Relaxed structures from a DFT study of Mn at the coincidence interface of Cu(111) with N-terminated TiN(111)

They can include metastable forms and reference structures, such as a clean host or a free molecule. Learned potentials proposed many of the starting structures, and made any amorphous part.

A slab (Cu84MnN36Ti27, net moment 4.8 μB), relaxed in r2SCAN with the first 30 atoms held:
148
Lattice="7.5849 4.3791 0 -7.5849 4.3791 0 0 0 34.14" pbc="T T F"
Ti -0.851 1.46 12.562
Ti -3.37 2.925 12.562
Ti 1.687 2.925 12.562
Ti -5.908 4.39 12.562
Ti -0.851 4.39 12.562
Ti 4.206 4.39 12.562
Ti -3.38 5.839 12.562
Ti 1.677 5.839 12.562
Ti -0.842 7.304 12.562
N -5.062 2.925 13.506
N -0.005 2.925 13.506
N 5.052 2.925 13.506
N -0.005 0.006 13.638
N -2.534 1.465 13.649
N 2.523 1.465 13.649
N -2.534 4.385 13.638
N 2.523 4.385 13.638
N -0.005 5.844 13.649
Cu -1.256 0.756 15.253
Cu -2.558 2.927 15.253
Cu 2.499 2.927 15.253
Cu -6.316 5.093 15.253
Cu -3.784 5.134 15.253
Cu -1.259 5.093 15.253
Cu 1.273 5.135 15.253
Cu 3.798 5.093 15.253
Cu -0.029 7.306 15.253
Cu -5.062 2.925 15.401
Cu -0.005 2.925 15.401
Cu 5.052 2.925 15.401
Mn 0.838 4.386 5.199
N 0.002 0.005 6.476
N -2.537 1.471 6.476
N 2.521 1.468 6.478
N 5.048 2.918 6.476
N 0.037 2.998 6.46
N -2.529 4.384 6.478
N 2.44 4.385 6.46
N 0.037 5.772 6.459
N 2.521 7.3 6.479
Ti 0.84 1.463 7.306
Ti -1.693 2.926 7.306
Ti 3.366 2.921 7.307
Ti -4.219 4.384 7.322
Ti 5.894 4.384 7.31
Ti -1.693 5.842 7.307
Ti 3.366 5.847 7.307
Ti 0.84 7.305 7.307
Ti 0.838 4.383 7.713
N -0.845 1.471 8.804
N -3.373 2.922 8.803
N 1.688 2.914 8.83
N -5.908 4.386 8.804
N -0.861 4.386 8.83
N 4.201 4.386 8.804
N -3.375 5.846 8.804
N 1.686 5.854 8.831
N -0.843 7.298 8.804
Ti -2.53 1.46 9.983
Ti 2.519 1.472 9.993
Ti -0.015 2.907 10.047
Ti 5.054 2.928 9.984
Ti -2.524 4.383 9.993
Ti 2.545 4.385 10.048
Ti 7.575 4.384 9.982
Ti -0.015 5.862 10.048
Ti 2.519 7.295 9.995
N 0.84 1.456 11.24
N -1.699 2.921 11.24
N 3.373 2.917 11.24
N -4.219 4.384 11.233
N 0.838 4.384 11.25
N 5.894 4.383 11.227
N -1.699 5.845 11.24
N 3.374 5.851 11.24
N 0.841 7.313 11.24
Cu -0.004 0.01 17.307
Cu -2.533 4.388 17.308
Cu 2.524 4.389 17.307
Cu -3.791 2.188 17.354
Cu -1.281 2.2 17.354
Cu 1.266 2.188 17.354
Cu 3.776 2.2 17.353
Cu -5.054 4.4 17.352
Cu 0.003 4.399 17.353
Cu 5.06 4.4 17.353
Cu -1.262 6.567 17.354
Cu 1.247 6.579 17.354
Cu -2.532 1.473 19.423
Cu -0.005 1.468 19.408
Cu 2.524 1.473 19.422
Cu -6.328 3.666 19.407
Cu -3.791 3.664 19.408
Cu -1.271 3.666 19.408
Cu 1.265 3.664 19.407
Cu 3.785 3.666 19.407
Cu 6.322 3.664 19.407
Cu -2.534 5.847 19.408
Cu 2.523 5.847 19.408
Cu -0.004 5.852 19.423
Cu -1.265 0.747 21.479
Cu 1.262 0.747 21.48
Cu -5.058 2.937 21.471
Cu -2.53 2.938 21.479
Cu -0.001 2.937 21.471
Cu 2.527 2.937 21.479
Cu 5.055 2.937 21.471
Cu -3.793 5.126 21.479
Cu -1.267 5.126 21.48
Cu 1.263 5.126 21.48
Cu 3.79 5.126 21.48
Cu -0.001 7.317 21.479
Cu -0.001 0.019 23.544
Cu -3.794 2.21 23.542
Cu -1.264 2.21 23.542
Cu 1.262 2.21 23.542
Cu 3.792 2.21 23.542
Cu -5.058 4.398 23.542
Cu -2.53 4.399 23.544
Cu -0.001 4.398 23.542
Cu 2.527 4.399 23.544
Cu 5.056 4.399 23.542
Cu -1.266 6.589 23.542
Cu 1.264 6.589 23.542
Cu -2.526 1.483 25.601
Cu 0.002 1.483 25.602
Cu 2.53 1.483 25.601
Cu -6.319 3.672 25.602
Cu -3.791 3.672 25.602
Cu -1.262 3.672 25.602
Cu 1.266 3.672 25.602
Cu 3.794 3.672 25.602
Cu 6.323 3.672 25.602
Cu -2.527 5.862 25.602
Cu 0.002 5.862 25.601
Cu 2.53 5.862 25.602
Cu -1.264 0.753 27.643
Cu 1.265 0.753 27.643
Cu -5.056 2.943 27.643
Cu -2.528 2.943 27.643
Cu 0.001 2.943 27.643
Cu 2.529 2.943 27.643
Cu 5.057 2.943 27.643
Cu -3.792 5.132 27.643
Cu -1.264 5.132 27.643
Cu 1.264 5.132 27.643
Cu 3.793 5.132 27.643
Cu 0 7.322 27.643

A slab (Cu83MnN36Ti27, net moment 4.4 μB), relaxed in r2SCAN with the first 30 atoms held:
147
Lattice="7.5849 4.3791 0 -7.5849 4.3791 0 0 0 34.14" pbc="T T F"
Ti -0.851 1.46 12.562
Ti -3.37 2.925 12.562
Ti 1.687 2.925 12.562
Ti -5.908 4.39 12.562
Ti -0.851 4.39 12.562
Ti 4.206 4.39 12.562
Ti -3.38 5.839 12.562
Ti 1.677 5.839 12.562
Ti -0.842 7.304 12.562
N -5.062 2.925 13.506
N -0.005 2.925 13.506
N 5.052 2.925 13.506
N -0.005 0.006 13.638
N -2.534 1.465 13.649
N 2.523 1.465 13.649
N -2.534 4.385 13.638
N 2.523 4.385 13.638
N -0.005 5.844 13.649
Cu -1.256 0.756 15.253
Cu -2.558 2.927 15.253
Cu 2.499 2.927 15.253
Cu -6.316 5.093 15.253
Cu -3.784 5.134 15.253
Cu -1.259 5.093 15.253
Cu 1.273 5.135 15.253
Cu 3.798 5.093 15.253
Cu -0.029 7.306 15.253
Cu -5.062 2.925 15.401
Cu -0.005 2.925 15.401
Cu 5.052 2.925 15.401
N -0.005 0.006 6.499
N -2.534 1.466 6.499
N 2.523 1.466 6.499
N -5.062 2.925 6.499
N -0.005 2.925 6.5
N 5.051 2.925 6.499
N -2.534 4.385 6.499
N 2.523 4.385 6.499
N -0.005 5.845 6.499
Ti 0.837 1.466 7.307
Ti -1.691 2.925 7.307
Ti 3.366 2.925 7.307
Ti -4.219 4.385 7.307
Ti 0.837 4.385 7.307
Ti 5.894 4.385 7.307
Ti -1.691 5.845 7.307
Ti 3.366 5.845 7.307
Ti 0.837 7.305 7.306
N -0.848 1.464 8.844
N -3.375 2.925 8.844
N 1.681 2.925 8.844
N -5.905 4.385 8.844
N -0.848 4.385 8.845
N 4.208 4.385 8.844
N -3.377 5.844 8.844
N 1.68 5.844 8.844
N -0.847 7.304 8.844
Ti -0.005 0.005 9.99
Ti -2.533 1.464 9.991
Ti 2.524 1.464 9.991
Ti -5.061 2.924 9.992
Ti -0.005 2.924 9.992
Ti 5.052 2.924 9.992
Ti -2.533 4.384 9.99
Ti 2.524 4.384 9.99
Ti -0.005 5.844 9.991
N 0.838 1.465 11.236
N -1.69 2.924 11.235
N 3.366 2.925 11.235
N -4.219 4.384 11.235
N 0.838 4.384 11.235
N 5.894 4.384 11.236
N -1.69 5.844 11.236
N 3.366 5.844 11.236
N 0.838 7.303 11.235
Cu -0.005 0.005 17.308
Cu -2.533 4.384 17.308
Cu 2.524 4.384 17.307
Cu -1.281 2.196 17.353
Cu 1.265 2.183 17.353
Cu 3.774 2.196 17.352
Cu -5.054 4.395 17.354
Cu 0.002 4.395 17.353
Cu 5.059 4.395 17.354
Cu -1.264 6.563 17.354
Cu 1.247 6.574 17.352
Cu 3.793 6.563 17.354
Cu -2.532 1.466 19.421
Cu -0.007 1.459 19.408
Cu 2.522 1.464 19.422
Cu -6.33 3.654 19.405
Cu -3.793 3.655 19.409
Cu -1.273 3.657 19.407
Cu 1.263 3.655 19.405
Cu 3.783 3.657 19.407
Cu 6.32 3.655 19.408
Cu -2.538 5.84 19.406
Cu -0.006 5.844 19.422
Cu 2.522 5.838 19.407
Cu -1.265 0.736 21.482
Cu 1.259 0.728 21.474
Cu -5.059 2.922 21.473
Cu -2.53 2.927 21.482
Cu -0.003 2.925 21.468
Cu 2.524 2.926 21.477
Cu 5.05 2.927 21.473
Cu -3.798 5.115 21.482
Cu -1.275 5.117 21.474
Cu 1.261 5.113 21.477
Cu 3.793 5.117 21.474
Cu -0.004 7.302 21.481
Cu -3.793 2.196 23.543
Cu 1.257 2.182 23.533
Cu 3.782 2.197 23.549
Cu -5.064 4.376 23.543
Cu -2.54 4.387 23.545
Cu -0.016 4.388 23.533
Cu 2.533 4.389 23.535
Cu 5.056 4.387 23.543
Cu 7.58 4.376 23.544
Cu -1.277 6.575 23.543
Cu 1.259 6.567 23.549
Cu -1.264 2.197 23.55
Cu -0.019 1.445 25.615
Cu -2.534 1.464 25.609
Cu -6.324 3.657 25.61
Cu -3.796 3.655 25.606
Cu -1.293 3.652 25.615
Cu 3.814 3.653 25.615
Cu 6.318 3.655 25.606
Cu -5.045 5.824 25.613
Cu -2.53 5.843 25.61
Cu -0.013 5.867 25.613
Cu 2.536 5.867 25.615
Mn 1.26 3.654 25.657
Cu 1.26 0.743 27.653
Cu -5.062 2.936 27.657
Cu -2.543 2.917 27.658
Cu -0.02 2.915 27.717
Cu 2.538 2.915 27.716
Cu -3.786 5.108 27.657
Cu -1.261 5.109 27.653
Cu 1.259 5.131 27.716
Cu 3.78 5.109 27.654
Cu 6.305 5.108 27.658
Cu -2.522 7.296 27.657
Cu -0.004 7.315 27.657

A slab (Cu83MnN36Ti27, net moment 4.7 μB), relaxed in r2SCAN with the first 30 atoms held:
147
Lattice="7.5849 4.3791 0 -7.5849 4.3791 0 0 0 34.14" pbc="T T F"
Ti -0.851 1.46 12.562
Ti -3.37 2.925 12.562
Ti 1.687 2.925 12.562
Ti -5.908 4.39 12.562
Ti -0.851 4.39 12.562
Ti 4.206 4.39 12.562
Ti -3.38 5.839 12.562
Ti 1.677 5.839 12.562
Ti -0.842 7.304 12.562
N -5.062 2.925 13.506
N -0.005 2.925 13.506
N 5.052 2.925 13.506
N -0.005 0.006 13.638
N -2.534 1.465 13.649
N 2.523 1.465 13.649
N -2.534 4.385 13.638
N 2.523 4.385 13.638
N -0.005 5.844 13.649
Cu -1.256 0.756 15.253
Cu -2.558 2.927 15.253
Cu 2.499 2.927 15.253
Cu -6.316 5.093 15.253
Cu -3.784 5.134 15.253
Cu -1.259 5.093 15.253
Cu 1.273 5.135 15.253
Cu 3.798 5.093 15.253
Cu -0.029 7.306 15.253
Cu -5.062 2.925 15.401
Cu -0.005 2.925 15.401
Cu 5.052 2.925 15.401
Mn 1.681 2.924 5.285
N 2.493 1.516 6.444
N 0.054 2.924 6.444
N 2.493 4.332 6.444
N 0.003 0.02 6.517
N -2.535 1.466 6.475
N -5.06 2.924 6.476
N 5.033 2.924 6.518
N -2.535 4.382 6.475
N 0.003 5.828 6.517
Ti -1.695 2.924 7.299
Ti -4.217 4.38 7.3
Ti 5.892 4.387 7.336
Ti -1.693 5.84 7.336
Ti 3.367 5.846 7.3
Ti 0.841 7.303 7.336
Ti 0.81 1.417 7.449
Ti 3.42 2.924 7.449
Ti 0.81 4.43 7.448
N -0.85 1.47 8.806
N -3.375 2.924 8.779
N -5.899 4.387 8.807
N -0.85 4.378 8.806
N 4.202 4.389 8.806
N -3.383 5.838 8.806
N 1.685 5.84 8.806
N -0.848 7.304 8.825
N 1.681 2.925 8.851
Ti -2.532 1.462 9.99
Ti 2.522 1.465 10.024
Ti -5.064 2.924 9.992
Ti -0.004 2.924 10.024
Ti 5.061 2.924 10.016
Ti -2.533 4.386 9.99
Ti 2.522 4.383 10.024
Ti 7.574 4.374 10.016
Ti -0.01 5.852 10.016
N 0.837 1.463 11.242
N -1.695 2.924 11.232
N 3.368 2.924 11.241
N -4.216 4.379 11.232
N 0.836 4.386 11.241
N 5.892 4.386 11.239
N -1.692 5.841 11.239
N 3.369 5.848 11.232
N 0.841 7.303 11.238
Cu -0.006 0.005 17.307
Cu -2.534 4.384 17.306
Cu 2.523 4.384 17.307
Cu -1.283 2.195 17.353
Cu 1.264 2.184 17.354
Cu 3.774 2.195 17.354
Cu -5.055 4.395 17.353
Cu 0.002 4.395 17.353
Cu 5.058 4.395 17.354
Cu -1.264 6.562 17.353
Cu 1.246 6.575 17.352
Cu 3.792 6.563 17.353
Cu -2.536 1.465 19.422
Cu -0.008 1.459 19.408
Cu 2.522 1.465 19.425
Cu -6.33 3.658 19.406
Cu -3.793 3.657 19.407
Cu -1.272 3.656 19.407
Cu 1.264 3.655 19.41
Cu 3.783 3.657 19.41
Cu 6.319 3.654 19.407
Cu -2.535 5.839 19.408
Cu -0.004 5.844 19.422
Cu 2.521 5.839 19.408
Cu -1.271 0.733 21.475
Cu 1.258 0.737 21.481
Cu -5.06 2.928 21.466
Cu -2.532 2.925 21.476
Cu -0.003 2.923 21.472
Cu 2.524 2.926 21.486
Cu 5.051 2.924 21.472
Cu -3.795 5.115 21.481
Cu -1.266 5.112 21.476
Cu 1.263 5.114 21.481
Cu 3.785 5.114 21.481
Cu -0.004 7.305 21.476
Cu -0.007 0.007 23.538
Cu -3.799 2.198 23.537
Cu -1.267 2.192 23.537
Cu -5.06 4.393 23.541
Cu -2.528 4.386 23.539
Cu 0.004 4.38 23.541
Cu 5.047 4.38 23.541
Cu -1.267 6.571 23.537
Cu 1.265 6.577 23.537
Cu 1.263 2.197 23.552
Cu 3.788 2.197 23.552
Cu 2.525 4.382 23.553
Cu -2.531 1.463 25.587
Cu 0.007 1.471 25.598
Cu 2.526 1.489 25.637
Cu 1.283 3.643 25.638
Cu 3.77 3.643 25.636
Cu -6.321 3.657 25.588
Cu -3.798 3.657 25.588
Cu -1.263 3.655 25.588
Cu 6.315 3.656 25.588
Cu -2.539 5.849 25.599
Cu -0.002 5.842 25.587
Cu 2.526 5.835 25.598
Cu -5.061 2.927 27.637
Cu -2.532 2.924 27.642
Cu -0.027 2.923 27.609
Cu -6.338 5.093 27.608
Cu -3.783 5.093 27.61
Cu -1.266 5.112 27.637
Cu 1.25 5.135 27.61
Cu 3.799 5.135 27.608
Cu 6.314 5.112 27.635
Cu -2.509 7.301 27.608
Cu -0.004 7.303 27.642

A slab (Cu83MnN36Ti27, net moment 4.6 μB), relaxed in r2SCAN with the first 30 atoms held:
147
Lattice="7.5849 4.3791 0 -7.5849 4.3791 0 0 0 34.14" pbc="T T F"
Ti -0.851 1.46 12.562
Ti -3.37 2.925 12.562
Ti 1.687 2.925 12.562
Ti -5.908 4.39 12.562
Ti -0.851 4.39 12.562
Ti 4.206 4.39 12.562
Ti -3.38 5.839 12.562
Ti 1.677 5.839 12.562
Ti -0.842 7.304 12.562
N -5.062 2.925 13.506
N -0.005 2.925 13.506
N 5.052 2.925 13.506
N -0.005 0.006 13.638
N -2.534 1.465 13.649
N 2.523 1.465 13.649
N -2.534 4.385 13.638
N 2.523 4.385 13.638
N -0.005 5.844 13.649
Cu -1.256 0.756 15.253
Cu -2.558 2.927 15.253
Cu 2.499 2.927 15.253
Cu -6.316 5.093 15.253
Cu -3.784 5.134 15.253
Cu -1.259 5.093 15.253
Cu 1.273 5.135 15.253
Cu 3.798 5.093 15.253
Cu -0.029 7.306 15.253
Cu -5.062 2.925 15.401
Cu -0.005 2.925 15.401
Cu 5.052 2.925 15.401
N -0.005 0.006 6.501
N -2.533 1.466 6.501
N 2.523 1.466 6.501
N -5.062 2.925 6.501
N -0.005 2.925 6.501
N 5.051 2.925 6.501
N -2.533 4.385 6.501
N 2.523 4.385 6.501
N -0.005 5.845 6.501
Ti 0.838 1.466 7.308
Ti -1.691 2.925 7.308
Ti 3.366 2.925 7.308
Ti -4.219 4.385 7.308
Ti 0.837 4.385 7.308
Ti 5.894 4.385 7.308
Ti -1.691 5.845 7.308
Ti 3.366 5.845 7.308
Ti 0.838 7.304 7.308
N -0.848 1.465 8.845
N -3.375 2.925 8.845
N 1.681 2.925 8.845
N -5.905 4.385 8.845
N -0.848 4.385 8.845
N 4.208 4.385 8.845
N -3.377 5.844 8.845
N 1.68 5.844 8.845
N -0.847 7.304 8.845
Ti -0.004 0.004 9.991
Ti -2.533 1.464 9.992
Ti 2.524 1.464 9.992
Ti -5.061 2.924 9.993
Ti -0.004 2.924 9.993
Ti 5.052 2.924 9.993
Ti -2.533 4.384 9.991
Ti 2.524 4.384 9.991
Ti -0.005 5.843 9.992
N 0.838 1.465 11.236
N -1.69 2.924 11.236
N 3.366 2.924 11.236
N -4.219 4.384 11.236
N 0.838 4.384 11.236
N 5.894 4.384 11.236
N -1.69 5.844 11.236
N 3.367 5.844 11.236
N 0.838 7.303 11.236
Cu -0.005 0.005 17.308
Cu -2.532 4.384 17.308
Cu 2.524 4.384 17.308
Cu -1.282 2.195 17.354
Cu 1.265 2.184 17.354
Cu 3.775 2.196 17.354
Cu -5.054 4.396 17.354
Cu 0.003 4.395 17.354
Cu 5.059 4.395 17.354
Cu -1.263 6.563 17.354
Cu 1.247 6.575 17.354
Cu 3.793 6.564 17.354
Cu -2.534 1.464 19.422
Cu -0.006 1.46 19.408
Cu 2.523 1.466 19.424
Cu -6.329 3.658 19.407
Cu -3.793 3.657 19.407
Cu -1.272 3.657 19.407
Cu 1.265 3.656 19.409
Cu 3.784 3.657 19.409
Cu 6.32 3.655 19.408
Cu -2.535 5.839 19.408
Cu -0.004 5.844 19.422
Cu 2.522 5.839 19.408
Cu -1.267 0.735 21.478
Cu 1.26 0.737 21.481
Cu -5.059 2.926 21.469
Cu -2.531 2.926 21.477
Cu -0.001 2.925 21.472
Cu 2.525 2.926 21.485
Cu 5.052 2.925 21.472
Cu -3.795 5.116 21.481
Cu -1.268 5.114 21.478
Cu 1.263 5.114 21.481
Cu 3.787 5.113 21.481
Cu -0.003 7.305 21.477
Cu -0.004 0.006 23.54
Cu -3.798 2.193 23.539
Cu -1.267 2.196 23.539
Cu 1.26 2.195 23.549
Cu 3.787 2.195 23.549
Cu -5.061 4.384 23.543
Cu -2.535 4.385 23.541
Cu -0.004 4.384 23.543
Cu 5.052 4.383 23.542
Cu -1.271 6.575 23.539
Cu 1.26 6.573 23.539
Cu 2.523 4.383 23.55
Cu -2.524 1.468 25.596
Cu 0.002 1.468 25.602
Cu 2.527 1.471 25.62
Cu -6.32 3.651 25.597
Cu -3.796 3.651 25.597
Cu -1.269 3.66 25.597
Cu 1.267 3.654 25.621
Cu 3.788 3.654 25.62
Cu 6.323 3.66 25.597
Cu -2.533 5.847 25.602
Cu -0.006 5.847 25.596
Cu 2.527 5.841 25.602
Cu -1.268 0.735 27.648
Cu -5.059 2.927 27.647
Cu -2.531 2.926 27.645
Cu -0.037 2.923 27.646
Cu -6.343 5.086 27.646
Cu -3.776 5.086 27.646
Cu -1.265 5.115 27.647
Cu 1.246 5.146 27.647
Cu 3.806 5.146 27.646
Cu -2.496 7.304 27.646
Cu -0.002 7.305 27.645
Mn 2.526 2.926 27.887

A slab (Cu84MnN36Ti27, net moment 4.9 μB), relaxed in r2SCAN with the first 30 atoms held:
148
Lattice="7.5849 4.3791 0 -7.5849 4.3791 0 0 0 34.14" pbc="T T F"
Ti -0.851 1.46 12.562
Ti -3.37 2.925 12.562
Ti 1.687 2.925 12.562
Ti -5.908 4.39 12.562
Ti -0.851 4.39 12.562
Ti 4.206 4.39 12.562
Ti -3.38 5.839 12.562
Ti 1.677 5.839 12.562
Ti -0.842 7.304 12.562
N -5.062 2.925 13.506
N -0.005 2.925 13.506
N 5.052 2.925 13.506
N -0.005 0.006 13.638
N -2.534 1.465 13.649
N 2.523 1.465 13.649
N -2.534 4.385 13.638
N 2.523 4.385 13.638
N -0.005 5.844 13.649
Cu -1.256 0.756 15.253
Cu -2.558 2.927 15.253
Cu 2.499 2.927 15.253
Cu -6.316 5.093 15.253
Cu -3.784 5.134 15.253
Cu -1.259 5.093 15.253
Cu 1.273 5.135 15.253
Cu 3.798 5.093 15.253
Cu -0.029 7.306 15.253
Cu -5.062 2.925 15.401
Cu -0.005 2.925 15.401
Cu 5.052 2.925 15.401
N -0.005 0.006 6.502
N -2.534 1.465 6.502
N 2.523 1.466 6.502
N -5.062 2.925 6.502
N -0.005 2.925 6.502
N 5.051 2.925 6.502
N -2.534 4.385 6.502
N 2.523 4.385 6.502
N -0.005 5.845 6.502
Ti 0.837 1.466 7.309
Ti -1.691 2.925 7.31
Ti 3.366 2.925 7.309
Ti -4.219 4.385 7.31
Ti 0.837 4.385 7.309
Ti 5.894 4.385 7.31
Ti -1.691 5.845 7.31
Ti 3.366 5.845 7.31
Ti 0.837 7.304 7.31
N -0.848 1.464 8.846
N -3.375 2.925 8.846
N 1.681 2.925 8.846
N -5.905 4.385 8.846
N -0.848 4.385 8.846
N 4.208 4.385 8.846
N -3.377 5.844 8.846
N 1.68 5.844 8.846
N -0.847 7.304 8.846
Ti -0.004 0.004 9.992
Ti -2.533 1.464 9.992
Ti 2.524 1.464 9.992
Ti -5.061 2.924 9.993
Ti -0.005 2.924 9.993
Ti 5.052 2.924 9.994
Ti -2.533 4.384 9.992
Ti 2.524 4.384 9.992
Ti -0.005 5.843 9.992
N 0.838 1.465 11.237
N -1.69 2.924 11.236
N 3.366 2.925 11.236
N -4.219 4.384 11.236
N 0.838 4.384 11.236
N 5.894 4.384 11.236
N -1.69 5.844 11.237
N 3.366 5.844 11.237
N 0.838 7.304 11.236
Cu -0.004 0.006 17.307
Cu -2.533 4.385 17.308
Cu 2.524 4.385 17.308
Cu -1.281 2.197 17.354
Cu 1.266 2.185 17.355
Cu 3.777 2.197 17.355
Cu -5.053 4.396 17.354
Cu 0.003 4.395 17.354
Cu 5.058 4.396 17.354
Cu -1.264 6.563 17.355
Cu 1.248 6.575 17.354
Cu 3.792 6.564 17.354
Cu -2.536 1.467 19.422
Cu -0.006 1.461 19.406
Cu 2.526 1.467 19.423
Cu -6.328 3.657 19.405
Cu -3.792 3.657 19.411
Cu -1.273 3.657 19.411
Cu 1.265 3.656 19.411
Cu 3.784 3.659 19.411
Cu 6.32 3.656 19.405
Cu -2.534 5.839 19.411
Cu -0.005 5.841 19.422
Cu 2.521 5.839 19.411
Cu -1.27 0.737 21.473
Cu 1.262 0.737 21.473
Cu -5.061 2.926 21.472
Cu -2.535 2.927 21.486
Cu -0.003 2.924 21.472
Cu 2.528 2.928 21.486
Cu 5.055 2.926 21.471
Cu -3.793 5.117 21.486
Cu -1.268 5.111 21.487
Cu 1.261 5.111 21.487
Cu 3.785 5.117 21.487
Cu -0.003 7.302 21.473
Cu -0.005 0.005 23.521
Cu -1.272 2.196 23.54
Cu 1.262 2.195 23.54
Cu -5.059 4.387 23.541
Cu 5.049 4.387 23.54
Cu -1.268 6.57 23.541
Cu 1.258 6.571 23.541
Cu -3.806 2.199 23.552
Cu 3.796 2.2 23.552
Cu -2.534 4.384 23.563
Cu -0.005 4.374 23.552
Cu 2.523 4.384 23.563
Cu -2.538 1.472 25.596
Cu -0.002 1.463 25.583
Cu 2.535 1.472 25.595
Cu -1.264 3.646 25.625
Cu 1.261 3.646 25.624
Cu -6.326 3.659 25.583
Cu -3.804 3.66 25.625
Cu 3.801 3.66 25.624
Cu 6.323 3.659 25.582
Cu -0.001 5.836 25.596
Cu -2.522 5.852 25.624
Cu 2.519 5.852 25.625
Cu -1.296 0.752 27.626
Cu 1.289 0.752 27.626
Cu -0.004 7.272 27.626
Cu -5.082 2.938 27.69
Cu -2.545 2.928 27.66
Cu -0.004 2.901 27.689
Cu 2.537 2.928 27.659
Cu 5.074 2.938 27.688
Cu -3.788 5.125 27.659
Cu -1.264 5.103 27.659
Cu 1.256 5.103 27.66
Cu 3.78 5.125 27.659
Mn -0.003 0.006 29.599

A slab (Cu84MnN36Ti27, net moment 4.9 μB), relaxed in r2SCAN with the first 30 atoms held:
148
Lattice="7.5849 4.3791 0 -7.5849 4.3791 0 0 0 34.14" pbc="T T F"
Ti -0.851 1.46 12.562
Ti -3.37 2.925 12.562
Ti 1.687 2.925 12.562
Ti -5.908 4.39 12.562
Ti -0.851 4.39 12.562
Ti 4.206 4.39 12.562
Ti -3.38 5.839 12.562
Ti 1.677 5.839 12.562
Ti -0.842 7.304 12.562
N -5.062 2.925 13.506
N -0.005 2.925 13.506
N 5.052 2.925 13.506
N -0.005 0.006 13.638
N -2.534 1.465 13.649
N 2.523 1.465 13.649
N -2.534 4.385 13.638
N 2.523 4.385 13.638
N -0.005 5.844 13.649
Cu -1.256 0.756 15.253
Cu -2.558 2.927 15.253
Cu 2.499 2.927 15.253
Cu -6.316 5.093 15.253
Cu -3.784 5.134 15.253
Cu -1.259 5.093 15.253
Cu 1.273 5.135 15.253
Cu 3.798 5.093 15.253
Cu -0.029 7.306 15.253
Cu -5.062 2.925 15.401
Cu -0.005 2.925 15.401
Cu 5.052 2.925 15.401
N -0.005 0.006 6.501
N -2.533 1.465 6.502
N 2.523 1.466 6.502
N -5.062 2.925 6.501
N -0.005 2.925 6.501
N 5.051 2.925 6.502
N -2.533 4.385 6.502
N 2.523 4.385 6.501
N -0.005 5.845 6.502
Ti 0.838 1.466 7.309
Ti -1.691 2.925 7.309
Ti 3.366 2.925 7.309
Ti -4.219 4.385 7.309
Ti 0.838 4.385 7.309
Ti 5.894 4.385 7.309
Ti -1.691 5.845 7.309
Ti 3.366 5.845 7.309
Ti 0.838 7.304 7.309
N -0.848 1.464 8.846
N -3.375 2.925 8.846
N 1.681 2.925 8.846
N -5.905 4.385 8.846
N -0.848 4.385 8.846
N 4.208 4.385 8.846
N -3.376 5.844 8.846
N 1.68 5.844 8.846
N -0.847 7.304 8.846
Ti -0.004 0.004 9.992
Ti -2.533 1.464 9.992
Ti 2.524 1.464 9.992
Ti -5.061 2.924 9.993
Ti -0.004 2.924 9.993
Ti 5.052 2.924 9.993
Ti -2.533 4.384 9.992
Ti 2.524 4.384 9.991
Ti -0.005 5.843 9.992
N 0.838 1.465 11.236
N -1.69 2.924 11.236
N 3.366 2.924 11.236
N -4.219 4.384 11.236
N 0.838 4.384 11.236
N 5.894 4.384 11.236
N -1.69 5.844 11.236
N 3.366 5.844 11.236
N 0.838 7.303 11.236
Cu -0.005 0.006 17.308
Cu -2.534 4.386 17.308
Cu 2.524 4.386 17.309
Cu -1.281 2.198 17.354
Cu 1.265 2.185 17.355
Cu 3.775 2.198 17.353
Cu -5.053 4.396 17.354
Cu 0.002 4.397 17.354
Cu 5.06 4.397 17.354
Cu -1.263 6.566 17.354
Cu 1.247 6.576 17.354
Cu 3.794 6.566 17.355
Cu -2.532 1.469 19.423
Cu -0.007 1.461 19.408
Cu 2.523 1.466 19.423
Cu -6.329 3.658 19.408
Cu -3.793 3.659 19.413
Cu -1.274 3.661 19.408
Cu 1.264 3.659 19.406
Cu 3.786 3.66 19.408
Cu 6.32 3.658 19.414
Cu -2.537 5.843 19.408
Cu -0.007 5.848 19.423
Cu 2.523 5.843 19.408
Cu -1.266 0.739 21.486
Cu 1.259 0.734 21.479
Cu -5.06 2.927 21.478
Cu -2.531 2.931 21.485
Cu -0.005 2.928 21.466
Cu 2.526 2.929 21.475
Cu 5.052 2.93 21.478
Cu -3.797 5.119 21.487
Cu -1.274 5.12 21.479
Cu 1.261 5.119 21.475
Cu 3.791 5.12 21.479
Cu -0.004 7.307 21.486
Cu -1.267 2.2 23.549
Cu 1.258 2.194 23.528
Cu 3.785 2.2 23.549
Cu -0.01 4.39 23.528
Cu 2.527 4.39 23.53
Cu 1.259 6.576 23.549
Cu -0.004 0.005 23.553
Cu -3.794 2.199 23.552
Cu -5.064 4.384 23.552
Cu -2.537 4.391 23.553
Cu 5.054 4.391 23.552
Cu -1.275 6.578 23.552
Cu -2.529 1.472 25.621
Cu 0.003 1.469 25.601
Cu 2.522 1.469 25.602
Cu -6.323 3.66 25.624
Cu -3.795 3.661 25.616
Cu -1.266 3.667 25.601
Cu 1.262 3.661 25.566
Cu 3.79 3.667 25.602
Cu 6.319 3.661 25.616
Cu -0.006 5.848 25.603
Cu 2.531 5.847 25.602
Cu -2.531 5.851 25.624
Cu -0.033 2.914 27.629
Cu 2.552 2.915 27.632
Cu 1.26 5.152 27.632
Cu -1.275 0.736 27.658
Cu 1.26 0.76 27.686
Cu -5.06 2.938 27.659
Cu -2.54 2.927 27.658
Cu 5.059 2.927 27.659
Cu -3.791 5.116 27.659
Cu -1.252 5.111 27.686
Cu 3.772 5.111 27.684
Cu -0.004 7.317 27.66
Mn 1.252 3.657 29.602
